Relaxed structures from a DFT study of W at the Σ5 (210)[001] symmetric tilt grain boundary in fcc Ir

They can include metastable forms and reference structures, such as a clean host or a free molecule. Learned potentials proposed many of the starting structures, and made any amorphous part.

A periodic cell (Ir149W), relaxed in r2SCAN with the first 25 atoms held:
150
Lattice="9.6125 4.2988 0 0 8.5976 0 0 0 26.6006" pbc="T T T"
Ir 0 0.479 1.174
Ir 1.923 4.778 1.174
Ir 5.767 4.778 1.174
Ir 3.845 9.077 1.174
Ir 7.69 9.077 1.174
Ir 0 3.017 1.84
Ir 3.845 3.017 1.84
Ir 1.923 7.316 1.84
Ir 5.767 7.316 1.84
Ir 7.69 11.615 1.84
Ir 0 2.996 24.702
Ir 3.845 2.996 24.702
Ir 1.923 7.295 24.702
Ir 5.767 7.295 24.702
Ir 7.69 11.594 24.702
Ir 0 0.45 25.368
Ir 1.923 4.749 25.368
Ir 5.767 4.749 25.368
Ir 3.845 9.048 25.368
Ir 7.69 9.048 25.368
Ir 1.922 2.208 26.577
Ir 0 6.507 26.577
Ir 3.845 6.507 26.577
Ir 7.69 6.507 26.577
Ir 5.767 10.806 26.577
Ir 1.923 1.3 2.748
Ir 0 5.6 2.748
Ir 3.845 5.599 2.747
Ir 7.69 5.6 2.748
Ir 5.767 9.898 2.748
Ir 1.922 3.859 3.644
Ir 5.768 3.859 3.644
Ir 0 8.158 3.644
Ir 3.845 8.158 3.644
Ir 7.69 8.158 3.644
Ir 0 2.158 4.451
Ir 3.845 2.158 4.451
Ir 1.922 6.457 4.451
Ir 5.767 6.457 4.451
Ir 7.69 10.756 4.451
Ir 0 4.733 5.326
Ir 3.844 4.733 5.325
Ir 7.689 4.733 5.326
Ir 1.922 9.032 5.326
Ir 5.767 9.032 5.326
Ir 1.922 3.018 6.229
Ir 5.768 3.018 6.23
Ir 0 7.317 6.229
Ir 3.845 7.318 6.23
Ir 7.689 7.317 6.229
Ir -0.001 1.31 7.006
Ir 1.923 5.609 7.006
Ir 5.766 5.61 7.006
Ir 3.845 9.908 7.008
Ir 7.69 9.908 7.005
Ir 0 3.893 7.912
Ir 3.845 3.893 7.912
Ir 7.691 3.893 7.912
Ir 1.922 8.192 7.914
Ir 5.768 8.191 7.914
Ir 1.921 2.17 8.787
Ir 0 6.469 8.788
Ir 3.845 6.47 8.785
Ir 7.69 6.469 8.788
Ir 5.769 10.767 8.786
Ir 1.921 4.771 9.588
Ir 5.768 4.771 9.588
Ir 9.61 4.769 9.591
Ir 3.845 9.068 9.593
Ir 7.692 9.068 9.591
Ir 3.845 3.022 10.486
Ir 1.921 7.324 10.492
Ir 5.768 7.324 10.492
Ir 9.611 7.324 10.491
Ir 7.691 11.623 10.491
Ir 1.921 1.306 11.405
Ir 0.002 5.604 11.4
Ir 3.844 5.602 11.395
Ir 7.687 5.604 11.4
Ir 5.768 9.904 11.405
Ir 1.929 3.849 12.053
Ir 5.761 3.849 12.053
Ir 3.845 8.145 12.066
Ir 0.006 8.157 12.066
Ir 7.684 8.157 12.066
Ir 0.001 2.086 13.281
Ir 3.845 2.101 13.271
Ir 1.917 6.392 13.278
Ir 5.773 6.394 13.277
Ir 7.69 10.684 13.281
Ir 1.902 3.831 14.466
Ir 5.79 3.831 14.466
Ir 7.721 8.095 14.472
Ir 3.846 8.155 14.468
Ir 9.584 12.393 14.473
Ir 3.845 5.588 15.141
Ir 1.925 1.297 15.154
Ir 7.697 5.579 15.155
Ir 5.766 9.895 15.154
Ir 9.607 9.878 15.156
W 3.845 2.991 15.963
Ir 1.924 7.299 16.042
Ir 5.767 7.299 16.041
Ir 0.009 2.995 16.058
Ir 7.681 11.593 16.058
Ir 0.001 0.44 16.939
Ir 1.946 4.729 16.937
Ir 5.747 4.729 16.937
Ir 7.69 9.038 16.94
Ir 3.846 9.062 16.933
Ir 1.936 2.146 17.75
Ir 5.755 10.744 17.75
Ir 3.845 6.421 17.758
Ir 7.704 6.455 17.76
Ir 9.599 10.753 17.761
Ir 0.007 3.867 18.626
Ir 3.846 3.854 18.61
Ir 7.685 3.867 18.626
Ir 1.926 8.163 18.621
Ir 5.766 8.163 18.621
Ir 1.922 5.576 19.525
Ir 5.768 5.575 19.525
Ir 9.601 5.574 19.54
Ir 3.845 9.882 19.529
Ir 7.701 9.872 19.54
Ir 1.924 2.989 20.308
Ir 5.768 2.989 20.309
Ir 0.002 7.29 20.313
Ir 3.846 7.287 20.304
Ir 7.69 7.29 20.314
Ir 0.001 4.705 21.211
Ir 3.845 4.712 21.235
Ir 7.689 4.706 21.211
Ir 1.923 9.006 21.21
Ir 5.767 9.005 21.21
Ir 0 2.13 22.091
Ir 3.845 2.135 22.085
Ir 1.922 6.431 22.086
Ir 5.769 6.431 22.086
Ir 7.691 10.727 22.091
Ir 1.918 3.832 22.895
Ir 5.773 3.832 22.896
Ir 0 8.131 22.897
Ir 3.845 8.132 22.894
Ir 7.69 8.13 22.897
Ir 1.923 1.276 23.79
Ir 0.001 5.575 23.792
Ir 3.845 5.574 23.788
Ir 7.688 5.574 23.792
Ir 5.767 9.873 23.789

A periodic cell (Ir149W), relaxed in r2SCAN with the first 25 atoms held:
150
Lattice="9.6125 4.2988 0 0 8.5976 0 0 0 26.6006" pbc="T T T"
Ir 0 0.479 1.174
Ir 1.923 4.778 1.174
Ir 5.767 4.778 1.174
Ir 3.845 9.077 1.174
Ir 7.69 9.077 1.174
Ir 0 3.017 1.84
Ir 3.845 3.017 1.84
Ir 1.923 7.316 1.84
Ir 5.767 7.316 1.84
Ir 7.69 11.615 1.84
Ir 0 2.996 24.702
Ir 3.845 2.996 24.702
Ir 1.923 7.295 24.702
Ir 5.767 7.295 24.702
Ir 7.69 11.594 24.702
Ir 0 0.45 25.368
Ir 1.923 4.749 25.368
Ir 5.767 4.749 25.368
Ir 3.845 9.048 25.368
Ir 7.69 9.048 25.368
Ir 1.922 2.208 26.577
Ir 0 6.507 26.577
Ir 3.845 6.507 26.577
Ir 7.69 6.507 26.577
Ir 5.767 10.806 26.577
Ir 1.923 1.299 2.749
Ir 0.001 5.598 2.747
Ir 7.689 5.598 2.747
Ir 5.767 9.896 2.749
Ir 3.845 5.597 2.751
Ir 1.917 3.856 3.644
Ir 5.773 3.856 3.644
Ir 0 8.155 3.642
Ir 3.845 8.155 3.645
Ir 7.689 8.155 3.642
Ir 0 2.152 4.449
Ir 7.69 10.75 4.45
Ir 3.845 2.157 4.455
Ir 1.921 6.453 4.455
Ir 5.769 6.453 4.455
Ir 0 4.727 5.329
Ir 3.845 4.733 5.305
Ir 7.689 4.727 5.329
Ir 1.922 9.027 5.33
Ir 5.767 9.027 5.33
Ir 1.923 3.01 6.23
Ir 5.767 3.01 6.231
Ir 0.001 7.311 6.226
Ir 3.845 7.308 6.235
Ir 7.689 7.311 6.226
Ir 1.922 5.596 7.014
Ir 5.768 5.595 7.014
Ir 9.601 5.594 6.999
Ir 3.845 9.901 7.01
Ir 7.701 9.892 6.999
Ir 0.007 3.884 7.915
Ir 3.845 3.872 7.93
Ir 7.684 3.884 7.914
Ir 1.925 8.18 7.92
Ir 5.765 8.18 7.92
Ir 1.935 2.163 8.79
Ir 3.845 6.439 8.782
Ir 7.703 6.472 8.78
Ir 5.754 10.761 8.791
Ir 9.599 10.771 8.78
Ir 0 0.457 9.598
Ir 1.944 4.746 9.601
Ir 5.745 4.746 9.601
Ir 3.845 9.079 9.605
Ir 7.689 9.055 9.598
Ir 0.008 3.008 10.482
Ir 1.923 7.312 10.498
Ir 5.766 7.312 10.498
Ir 7.681 11.606 10.482
W 3.844 3.006 10.576
Ir 1.925 1.31 11.386
Ir 3.844 5.6 11.4
Ir 7.695 5.591 11.385
Ir 5.765 9.907 11.386
Ir 9.606 9.89 11.385
Ir 1.9 3.846 12.073
Ir 5.789 3.846 12.073
Ir 7.721 8.11 12.066
Ir 3.845 8.171 12.071
Ir 9.581 12.409 12.066
Ir 0.001 2.087 13.258
Ir 3.846 2.102 13.27
Ir 1.917 6.395 13.264
Ir 5.773 6.395 13.263
Ir 7.689 10.685 13.26
Ir 1.93 3.834 14.486
Ir 5.762 3.834 14.486
Ir 0.008 8.143 14.473
Ir 3.846 8.13 14.473
Ir 7.685 8.142 14.473
Ir 1.922 1.294 15.135
Ir 0.003 5.592 15.14
Ir 3.846 5.59 15.146
Ir 7.689 5.592 15.14
Ir 5.77 9.892 15.135
Ir -0.001 3.012 16.049
Ir 1.923 7.311 16.048
Ir 5.769 7.311 16.048
Ir 7.692 11.61 16.048
Ir 3.846 3.008 16.053
Ir 1.922 4.755 16.949
Ir 5.769 4.754 16.949
Ir 9.611 4.752 16.947
Ir 3.846 9.051 16.944
Ir 7.693 9.051 16.947
Ir 1.922 2.152 17.754
Ir 0.001 6.452 17.752
Ir 3.845 6.452 17.755
Ir 7.69 6.452 17.752
Ir 5.769 10.75 17.754
Ir 0 3.876 18.629
Ir 3.846 3.875 18.628
Ir 7.692 3.876 18.629
Ir 1.923 8.175 18.627
Ir 5.769 8.175 18.627
Ir -0.001 1.291 19.533
Ir 1.923 5.59 19.532
Ir 5.767 5.59 19.532
Ir 3.845 9.888 19.53
Ir 7.69 9.889 19.533
Ir 1.923 2.998 20.31
Ir 5.769 2.998 20.309
Ir 0.002 7.297 20.31
Ir 3.846 7.297 20.309
Ir 7.691 7.297 20.31
Ir 0 4.712 21.214
Ir 3.845 4.712 21.215
Ir 7.689 4.712 21.214
Ir 1.922 9.011 21.214
Ir 5.767 9.011 21.214
Ir 0 2.136 22.089
Ir 3.845 2.136 22.089
Ir 1.923 6.435 22.089
Ir 5.768 6.435 22.089
Ir 7.691 10.734 22.089
Ir 1.923 3.835 22.895
Ir 5.768 3.835 22.895
Ir 0 8.134 22.895
Ir 3.845 8.134 22.895
Ir 7.69 8.134 22.895
Ir 1.923 1.277 23.791
Ir 0 5.577 23.791
Ir 3.845 5.576 23.792
Ir 7.69 5.577 23.791
Ir 5.767 9.875 23.791

A periodic cell (Ir149W), relaxed in r2SCAN with the first 25 atoms held:
150
Lattice="9.6125 4.2988 0 0 8.5976 0 0 0 26.6006" pbc="T T T"
Ir 0 0.479 1.174
Ir 1.923 4.778 1.174
Ir 5.767 4.778 1.174
Ir 3.845 9.077 1.174
Ir 7.69 9.077 1.174
Ir 0 3.017 1.84
Ir 3.845 3.017 1.84
Ir 1.923 7.316 1.84
Ir 5.767 7.316 1.84
Ir 7.69 11.615 1.84
Ir 0 2.996 24.702
Ir 3.845 2.996 24.702
Ir 1.923 7.295 24.702
Ir 5.767 7.295 24.702
Ir 7.69 11.594 24.702
Ir 0 0.45 25.368
Ir 1.923 4.749 25.368
Ir 5.767 4.749 25.368
Ir 3.845 9.048 25.368
Ir 7.69 9.048 25.368
Ir 1.922 2.208 26.577
Ir 0 6.507 26.577
Ir 3.845 6.507 26.577
Ir 7.69 6.507 26.577
Ir 5.767 10.806 26.577
Ir 1.922 1.301 2.747
Ir 0 5.599 2.749
Ir 3.845 5.598 2.749
Ir 7.69 5.6 2.748
Ir 5.768 9.898 2.748
Ir 1.922 3.858 3.647
Ir 5.767 3.859 3.644
Ir 0 8.157 3.644
Ir 3.844 8.158 3.644
Ir 7.69 8.158 3.644
Ir -0.001 2.157 4.452
Ir 3.845 2.158 4.452
Ir 1.922 6.457 4.451
Ir 5.767 6.457 4.452
Ir 7.69 10.756 4.452
Ir -0.001 4.732 5.328
Ir 3.844 4.732 5.328
Ir 7.689 4.734 5.324
Ir 1.922 9.033 5.326
Ir 5.767 9.033 5.324
Ir 1.922 3.018 6.231
Ir 5.767 3.019 6.23
Ir -0.001 7.317 6.23
Ir 3.845 7.317 6.229
Ir 7.689 7.317 6.23
Ir 0 1.31 7.009
Ir 1.922 5.609 7.007
Ir 5.768 5.61 7.006
Ir 3.844 9.907 7.009
Ir 7.688 9.909 7.006
Ir 0.001 3.894 7.914
Ir 3.845 3.894 7.914
Ir 7.69 3.892 7.912
Ir 1.922 8.191 7.913
Ir 5.768 8.191 7.912
Ir 1.922 2.169 8.795
Ir 0 6.469 8.786
Ir 3.844 6.47 8.786
Ir 7.692 6.468 8.786
Ir 5.764 10.767 8.787
Ir 0.001 0.47 9.594
Ir 1.922 4.767 9.592
Ir 5.766 4.766 9.587
Ir 3.843 9.068 9.594
Ir 7.691 9.065 9.587
Ir -0.001 3.027 10.495
Ir 3.845 3.026 10.495
Ir 1.922 7.327 10.493
Ir 5.767 7.318 10.489
Ir 7.69 11.618 10.489
Ir 1.922 1.315 11.432
Ir 3.847 5.603 11.402
Ir 7.699 5.605 11.394
Ir 5.757 9.903 11.394
Ir 9.608 9.902 11.403
Ir 1.922 3.872 12.072
Ir 5.775 3.854 12.062
Ir 3.854 8.141 12.062
Ir 7.682 8.154 12.062
Ir 9.603 12.441 12.062
Ir 1.922 6.449 13.244
Ir 5.789 6.369 13.238
Ir 7.669 10.669 13.239
Ir 3.849 2.085 13.317
Ir 9.608 6.384 13.318
Ir 1.923 3.826 14.475
Ir 5.777 3.822 14.473
Ir 0.009 8.134 14.473
Ir 3.837 8.135 14.473
Ir 7.682 8.121 14.473
W 1.923 1.28 15.11
Ir 3.851 5.586 15.138
Ir 7.679 5.579 15.136
Ir 5.779 9.878 15.136
Ir 9.608 9.884 15.138
Ir 0.006 2.977 16.027
Ir 3.84 2.977 16.027
Ir 1.923 7.296 16.054
Ir 5.768 7.307 16.059
Ir 7.69 11.606 16.059
Ir 0.006 0.439 16.944
Ir 1.923 4.719 16.94
Ir 5.781 4.756 16.943
Ir 3.839 9.036 16.944
Ir 7.677 9.054 16.943
Ir 1.923 2.129 17.701
Ir 0 6.434 17.75
Ir 3.845 6.433 17.75
Ir 7.694 6.438 17.754
Ir 5.763 10.736 17.755
Ir 0.003 3.856 18.62
Ir 3.843 3.855 18.62
Ir 7.677 3.857 18.641
Ir 1.923 8.159 18.628
Ir 5.782 8.156 18.641
Ir 0.007 1.283 19.52
Ir 1.922 5.575 19.528
Ir 5.765 5.58 19.532
Ir 3.837 9.881 19.521
Ir 7.692 9.878 19.533
Ir 1.923 2.995 20.336
Ir 5.764 2.986 20.307
Ir 0.003 7.288 20.307
Ir 3.844 7.288 20.306
Ir 7.695 7.285 20.307
Ir -0.001 4.706 21.214
Ir 3.846 4.707 21.214
Ir 7.692 4.705 21.214
Ir 1.922 9.007 21.21
Ir 5.765 9.003 21.214
Ir 3.847 2.132 22.086
Ir 1.923 6.431 22.088
Ir 5.77 6.431 22.089
Ir 9.611 6.432 22.086
Ir 7.689 10.73 22.089
Ir 1.923 3.833 22.901
Ir 5.767 3.832 22.895
Ir 0 8.132 22.895
Ir 3.845 8.132 22.894
Ir 7.691 8.131 22.895
Ir 1.922 1.274 23.792
Ir 3.846 5.576 23.791
Ir 7.689 5.575 23.792
Ir 5.768 9.873 23.792
Ir 9.611 9.874 23.792

A periodic cell (Ir149W), relaxed in r2SCAN with the first 25 atoms held:
150
Lattice="9.6125 4.2988 0 0 8.5976 0 0 0 26.6006" pbc="T T T"
Ir 0 0.479 1.174
Ir 1.923 4.778 1.174
Ir 5.767 4.778 1.174
Ir 3.845 9.077 1.174
Ir 7.69 9.077 1.174
Ir 0 3.017 1.84
Ir 3.845 3.017 1.84
Ir 1.923 7.316 1.84
Ir 5.767 7.316 1.84
Ir 7.69 11.615 1.84
Ir 0 2.996 24.702
Ir 3.845 2.996 24.702
Ir 1.923 7.295 24.702
Ir 5.767 7.295 24.702
Ir 7.69 11.594 24.702
Ir 0 0.45 25.368
Ir 1.923 4.749 25.368
Ir 5.767 4.749 25.368
Ir 3.845 9.048 25.368
Ir 7.69 9.048 25.368
Ir 1.922 2.208 26.577
Ir 0 6.507 26.577
Ir 3.845 6.507 26.577
Ir 7.69 6.507 26.577
Ir 5.767 10.806 26.577
Ir 1.922 1.297 2.747
Ir 3.846 5.599 2.747
Ir 7.689 5.598 2.746
Ir 5.768 9.897 2.747
Ir 9.611 9.898 2.747
Ir 1.922 3.857 3.638
Ir 5.767 3.856 3.644
Ir 0 8.156 3.645
Ir 3.845 8.157 3.645
Ir 7.69 8.155 3.644
Ir 3.846 2.155 4.454
Ir 1.922 6.454 4.452
Ir 5.769 6.454 4.452
Ir 9.61 6.454 4.454
Ir 7.688 10.753 4.452
Ir 3.845 4.729 5.325
Ir 7.692 4.727 5.325
Ir 1.922 9.029 5.33
Ir 5.764 9.025 5.325
Ir 9.611 9.027 5.325
Ir 1.922 3.017 6.203
Ir 5.763 3.008 6.231
Ir 0.001 7.31 6.232
Ir 3.843 7.311 6.233
Ir 7.694 7.307 6.232
Ir 0.007 1.304 7.019
Ir 1.922 5.596 7.01
Ir 5.765 5.601 7.006
Ir 3.837 9.902 7.018
Ir 7.691 9.899 7.006
Ir 0.002 3.875 7.92
Ir 3.842 3.874 7.92
Ir 7.676 3.876 7.899
Ir 1.922 8.177 7.913
Ir 5.78 8.175 7.899
Ir 1.922 2.147 8.838
Ir 0 6.452 8.79
Ir 3.844 6.452 8.79
Ir 7.694 6.456 8.786
Ir 5.762 10.755 8.785
Ir 0.006 0.457 9.595
Ir 1.922 4.737 9.598
Ir 5.78 4.774 9.595
Ir 3.838 9.055 9.594
Ir 7.676 9.072 9.594
Ir 0.004 2.993 10.513
Ir 3.839 2.993 10.513
Ir 1.922 7.311 10.487
Ir 5.768 7.322 10.478
Ir 7.689 11.621 10.478
W 1.921 1.293 11.429
Ir 3.849 5.599 11.402
Ir 7.678 5.593 11.404
Ir 5.777 9.892 11.404
Ir 9.606 9.898 11.402
Ir 1.922 3.843 12.064
Ir 5.776 3.839 12.067
Ir 7.68 8.137 12.066
Ir 0.007 8.15 12.067
Ir 3.837 8.151 12.067
Ir 3.847 2.089 13.225
Ir 9.608 6.387 13.226
Ir 1.922 6.446 13.294
Ir 5.788 6.366 13.307
Ir 7.669 10.666 13.306
Ir 5.775 3.837 14.478
Ir 1.923 3.852 14.468
Ir 3.854 8.124 14.476
Ir 7.684 8.136 14.477
Ir 9.604 12.423 14.476
Ir 1.923 1.301 15.11
Ir 3.848 5.588 15.138
Ir 7.7 5.589 15.146
Ir 5.758 9.888 15.146
Ir 9.61 9.887 15.138
Ir 0 3.01 16.045
Ir 3.845 3.009 16.045
Ir 1.922 7.311 16.047
Ir 5.768 7.303 16.049
Ir 7.69 11.601 16.05
Ir 0.002 0.45 16.944
Ir 1.922 4.747 16.946
Ir 3.843 9.048 16.944
Ir 5.766 4.747 16.951
Ir 7.691 9.045 16.951
Ir 1.922 2.149 17.746
Ir 0 6.45 17.754
Ir 3.844 6.45 17.753
Ir 7.692 6.447 17.753
Ir 5.765 10.746 17.753
Ir 0.001 3.874 18.627
Ir 3.845 3.874 18.627
Ir 7.69 3.873 18.629
Ir 1.923 8.172 18.628
Ir 5.768 8.172 18.628
Ir 0 1.288 19.53
Ir 1.922 5.587 19.532
Ir 5.768 5.588 19.532
Ir 3.843 9.885 19.53
Ir 7.688 9.886 19.532
Ir 1.923 2.995 20.308
Ir 5.768 2.996 20.309
Ir 0 7.295 20.309
Ir 3.846 7.294 20.31
Ir 7.69 7.295 20.309
Ir 0 4.709 21.212
Ir 3.845 4.71 21.212
Ir 7.689 4.711 21.215
Ir 1.922 9.01 21.215
Ir 5.767 9.009 21.215
Ir 0 2.134 22.088
Ir 3.845 2.134 22.089
Ir 1.922 6.433 22.089
Ir 5.767 6.433 22.089
Ir 7.69 10.732 22.089
Ir 1.922 3.833 22.892
Ir 5.767 3.834 22.895
Ir 0 8.133 22.895
Ir 3.845 8.133 22.895
Ir 7.69 8.133 22.895
Ir 1.922 1.277 23.791
Ir 0 5.575 23.791
Ir 3.845 5.575 23.79
Ir 7.69 5.576 23.791
Ir 5.768 9.875 23.791

A periodic cell (Ir149W), relaxed in r2SCAN with the first 25 atoms held:
150
Lattice="9.6125 4.2988 0 0 8.5976 0 0 0 26.6006" pbc="T T T"
Ir 0 0.479 1.174
Ir 1.923 4.778 1.174
Ir 5.767 4.778 1.174
Ir 3.845 9.077 1.174
Ir 7.69 9.077 1.174
Ir 0 3.017 1.84
Ir 3.845 3.017 1.84
Ir 1.923 7.316 1.84
Ir 5.767 7.316 1.84
Ir 7.69 11.615 1.84
Ir 0 2.996 24.702
Ir 3.845 2.996 24.702
Ir 1.923 7.295 24.702
Ir 5.767 7.295 24.702
Ir 7.69 11.594 24.702
Ir 0 0.45 25.368
Ir 1.923 4.749 25.368
Ir 5.767 4.749 25.368
Ir 3.845 9.048 25.368
Ir 7.69 9.048 25.368
Ir 1.922 2.208 26.577
Ir 0 6.507 26.577
Ir 3.845 6.507 26.577
Ir 7.69 6.507 26.577
Ir 5.767 10.806 26.577
Ir 1.922 1.3 2.749
Ir 7.69 5.6 2.746
Ir 5.767 9.898 2.746
Ir 0 5.597 2.75
Ir 3.845 5.598 2.75
Ir 1.922 3.856 3.643
Ir 5.769 3.858 3.642
Ir 0.001 8.158 3.644
Ir 3.844 8.158 3.644
Ir 7.688 8.157 3.641
Ir 5.766 6.456 4.45
Ir 7.691 10.755 4.45
Ir 0 2.159 4.453
Ir 3.844 2.158 4.453
Ir 1.922 6.455 4.454
Ir 3.851 4.732 5.329
Ir 7.69 4.733 5.324
Ir 1.922 9.032 5.327
Ir 5.766 9.031 5.325
Ir 9.606 9.031 5.329
Ir 1.922 3.02 6.235
Ir 5.766 3.014 6.225
Ir -0.001 7.316 6.231
Ir 3.845 7.316 6.231
Ir 7.691 7.313 6.225
Ir 0.003 1.312 7.012
Ir 1.922 5.612 6.996
Ir 5.766 5.603 7.009
Ir 3.841 9.909 7.012
Ir 7.692 9.902 7.009
Ir 0.001 3.886 7.917
Ir 3.844 3.886 7.917
Ir 7.691 3.891 7.908
Ir 1.922 8.187 7.918
Ir 5.767 8.19 7.908
Ir 1.922 2.17 8.795
Ir 3.851 6.459 8.789
Ir 7.669 6.455 8.762
Ir 5.788 10.754 8.762
Ir 9.606 10.758 8.789
Ir 1.922 4.762 9.607
Ir 5.759 4.76 9.598
Ir 9.61 4.767 9.594
Ir 3.847 9.066 9.594
Ir 7.698 9.058 9.598
Ir 0.018 3.021 10.549
Ir 3.826 3.021 10.548
Ir 1.922 7.292 10.482
Ir 5.782 7.345 10.473
Ir 7.675 11.644 10.473
Ir 1.922 1.303 11.416
Ir 0.006 5.592 11.422
Ir 3.837 5.592 11.422
Ir 7.681 5.604 11.393
Ir 5.775 9.903 11.392
Ir 5.774 3.848 12.072
W 1.923 3.867 12.068
Ir 3.848 8.142 12.06
Ir 7.683 8.148 12.072
Ir 9.609 12.441 12.06
Ir 3.86 2.079 13.246
Ir 9.598 6.378 13.246
Ir 1.923 6.395 13.268
Ir 5.769 6.391 13.277
Ir 7.688 10.69 13.277
Ir 1.923 3.802 14.47
Ir 5.776 3.831 14.477
Ir 3.856 8.122 14.474
Ir 7.684 8.129 14.477
Ir 9.604 12.42 14.474
Ir 1.923 1.28 15.141
Ir 0.004 5.579 15.137
Ir 3.843 5.58 15.136
Ir 7.689 5.584 15.145
Ir 5.77 9.883 15.145
Ir 3.858 3.002 16.048
Ir 1.923 7.297 16.04
Ir 9.601 7.301 16.049
Ir 5.769 7.303 16.055
Ir 7.69 11.601 16.055
Ir 0.003 0.446 16.942
Ir 5.767 4.744 16.947
Ir 3.843 9.044 16.943
Ir 7.691 9.043 16.947
Ir 1.923 4.753 16.959
Ir 1.923 2.149 17.75
Ir 3.846 6.445 17.75
Ir 0 6.445 17.75
Ir 7.69 6.443 17.759
Ir 5.768 10.742 17.759
Ir 0 3.869 18.627
Ir 3.847 3.869 18.626
Ir 7.692 3.87 18.629
Ir 1.923 8.17 18.626
Ir 5.768 8.169 18.629
Ir 0.001 1.286 19.53
Ir 1.923 5.583 19.528
Ir 5.768 5.585 19.531
Ir 3.844 9.883 19.53
Ir 7.689 9.884 19.531
Ir 1.924 2.993 20.309
Ir 5.769 2.993 20.311
Ir 0.002 7.292 20.309
Ir 3.845 7.291 20.308
Ir 7.691 7.292 20.312
Ir 0 4.708 21.214
Ir 3.845 4.707 21.214
Ir 7.69 4.708 21.214
Ir 1.922 9.007 21.213
Ir 5.767 9.006 21.214
Ir 0 2.133 22.088
Ir 3.845 2.133 22.088
Ir 1.923 6.43 22.084
Ir 5.768 6.432 22.089
Ir 7.691 10.731 22.089
Ir 1.922 3.832 22.896
Ir 5.768 3.833 22.895
Ir 0.001 8.131 22.895
Ir 3.845 8.131 22.895
Ir 7.69 8.132 22.895
Ir 1.922 1.275 23.79
Ir 0 5.575 23.791
Ir 3.845 5.575 23.791
Ir 7.69 5.575 23.791
Ir 5.767 9.874 23.791

A periodic cell (Ir149W), relaxed in r2SCAN with the first 25 atoms held:
150
Lattice="9.6125 4.2988 0 0 8.5976 0 0 0 26.6006" pbc="T T T"
Ir 0 0.479 1.174
Ir 1.923 4.778 1.174
Ir 5.767 4.778 1.174
Ir 3.845 9.077 1.174
Ir 7.69 9.077 1.174
Ir 0 3.017 1.84
Ir 3.845 3.017 1.84
Ir 1.923 7.316 1.84
Ir 5.767 7.316 1.84
Ir 7.69 11.615 1.84
Ir 0 2.996 24.702
Ir 3.845 2.996 24.702
Ir 1.923 7.295 24.702
Ir 5.767 7.295 24.702
Ir 7.69 11.594 24.702
Ir 0 0.45 25.368
Ir 1.923 4.749 25.368
Ir 5.767 4.749 25.368
Ir 3.845 9.048 25.368
Ir 7.69 9.048 25.368
Ir 1.922 2.208 26.577
Ir 0 6.507 26.577
Ir 3.845 6.507 26.577
Ir 7.69 6.507 26.577
Ir 5.767 10.806 26.577
Ir 1.922 1.298 2.749
Ir 0 5.598 2.748
Ir 3.845 5.598 2.748
Ir 7.69 5.598 2.748
Ir 5.767 9.897 2.748
Ir 1.922 3.856 3.643
Ir 5.767 3.858 3.644
Ir 0 8.155 3.644
Ir 3.845 8.155 3.644
Ir 7.69 8.157 3.644
Ir 0 2.156 4.452
Ir 3.845 2.156 4.452
Ir 1.922 6.453 4.456
Ir 5.767 6.455 4.451
Ir 7.69 10.754 4.451
Ir -0.001 4.73 5.326
Ir 3.844 4.73 5.326
Ir 7.69 4.73 5.326
Ir 1.922 9.029 5.327
Ir 5.766 9.029 5.326
Ir 1.922 3.015 6.23
Ir 5.767 3.015 6.227
Ir 0 7.314 6.23
Ir 3.844 7.313 6.23
Ir 7.69 7.314 6.227
Ir 0 1.307 7.008
Ir 1.922 5.604 7.011
Ir 5.768 5.606 7.007
Ir 3.844 9.904 7.008
Ir 7.689 9.905 7.007
Ir 3.847 3.888 7.914
Ir 7.691 3.888 7.911
Ir 1.923 8.188 7.914
Ir 5.767 8.187 7.911
Ir 9.611 8.187 7.914
Ir 1.922 2.169 8.79
Ir -0.001 6.464 8.79
Ir 3.845 6.464 8.79
Ir 7.689 6.462 8.781
Ir 5.768 10.761 8.781
Ir 0.002 0.465 9.595
Ir 1.922 4.772 9.579
Ir 5.767 4.763 9.59
Ir 3.842 9.063 9.595
Ir 7.69 9.062 9.59
Ir 3.857 3.018 10.49
Ir 1.922 7.312 10.499
Ir 5.768 7.317 10.484
Ir 9.599 7.317 10.49
Ir 7.689 11.617 10.484
Ir 1.922 1.292 11.398
Ir 0.003 5.592 11.404
Ir 3.841 5.593 11.404
Ir 7.687 5.599 11.395
Ir 5.769 9.897 11.395
Ir 1.923 3.815 12.068
Ir 5.775 3.848 12.062
Ir 3.854 8.139 12.065
Ir 7.682 8.147 12.062
Ir 9.602 12.438 12.065
Ir 3.861 2.076 13.299
Ir 1.923 6.391 13.276
Ir 5.769 6.391 13.266
Ir 9.596 6.375 13.298
Ir 7.689 10.689 13.266
Ir 5.774 3.83 14.467
W 1.924 3.853 14.47
Ir 3.85 8.125 14.479
Ir 7.686 8.129 14.467
Ir 9.61 12.423 14.479
Ir 1.923 1.29 15.126
Ir 0.009 5.578 15.12
Ir 3.839 5.579 15.12
Ir 7.683 5.59 15.149
Ir 5.777 9.889 15.149
Ir 0.02 3.007 15.992
Ir 3.827 3.007 15.991
Ir 1.923 7.277 16.058
Ir 5.783 7.33 16.066
Ir 7.676 11.629 16.066
Ir 1.923 4.743 16.932
Ir 5.759 4.74 16.94
Ir 9.611 4.748 16.944
Ir 3.848 9.047 16.944
Ir 7.699 9.039 16.94
Ir 1.923 2.15 17.746
Ir 3.852 6.44 17.752
Ir 7.669 6.436 17.778
Ir 5.789 10.735 17.778
Ir 9.606 10.739 17.752
Ir 0.002 3.867 18.624
Ir 3.845 3.867 18.624
Ir 7.692 3.872 18.633
Ir 1.923 8.169 18.622
Ir 5.767 8.171 18.633
Ir 0.003 1.29 19.526
Ir 1.922 5.591 19.545
Ir 5.766 5.582 19.53
Ir 3.841 9.888 19.527
Ir 7.692 9.881 19.53
Ir 1.923 2.998 20.304
Ir 5.768 2.992 20.315
Ir 0.001 7.294 20.309
Ir 3.846 7.294 20.308
Ir 7.692 7.291 20.315
Ir 3.851 4.71 21.212
Ir 7.691 4.711 21.215
Ir 1.922 9.01 21.213
Ir 5.766 9.009 21.215
Ir 9.607 9.009 21.212
Ir 0.001 2.136 22.087
Ir 3.845 2.135 22.087
Ir 1.923 6.432 22.087
Ir 5.767 6.433 22.091
Ir 7.691 10.732 22.091
Ir 1.923 3.832 22.897
Ir 5.769 3.833 22.898
Ir 0.001 8.133 22.895
Ir 3.844 8.133 22.895
Ir 7.689 8.132 22.898
Ir 1.922 1.277 23.79
Ir 0 5.574 23.789
Ir 3.845 5.574 23.789
Ir 7.69 5.576 23.793
Ir 5.767 9.875 23.792
